Relaxed point defects in VMg11Zn4S16 (I4/mmm)

Each is one defect in a periodic cell, named by the atoms that it adds and removes. Nearby atoms may have rearranged, and its site needn't be the most stable one. Unless it was free, the lattice is the bulk crystal's, which may come from another functional.

One interstitial H atom (HMg11S16VZn4, net moment 2 μB), relaxed in r2SCAN with the lattice free:
33
Lattice="5.1416 -5.1414 -5.1726 10.3895 0.1099 -10.3491 10.2865 -10.2866 0.0073" pbc="T T T"
Mg 20.611 -12.77 -12.882
Mg 18.099 -10.194 -12.865
Mg 12.955 -5.031 -12.942
Zn 18.096 -7.615 -10.403
Zn 12.83 -7.513 -10.381
S 20.216 -12.785 -10.308
Mg 15.525 -10.187 -10.309
S 18.197 -10.055 -10.312
S 15.654 -7.617 -10.314
Mg 10.314 -5.096 -10.312
S 12.943 -5.105 -10.308
Mg 12.898 -10.201 -7.757
Mg 15.455 -12.831 -7.698
S 18.013 -12.742 -7.718
S 15.49 -10.221 -7.72
S 12.862 -7.607 -7.728
Mg 7.754 -5.066 -7.702
S 10.347 -5.077 -7.725
Mg 10.315 -2.485 -7.748
Zn 12.772 -7.731 -5.209
S 15.344 -12.911 -5.135
S 12.886 -10.374 -5.137
Mg 10.327 -10.325 -5.133
Zn 7.8 -7.792 -5.137
S 10.372 -7.678 -5.132
H 6.509 -6.504 -5.059
V 5.323 -5.309 -5.135
S 7.776 -4.677 -5.14
S 7.705 -7.688 -2.758
S 5.171 -5.151 -2.597
Mg 5.152 -2.546 -2.585
S 10.314 -10.294 -2.499
S 2.555 -2.539 -2.312
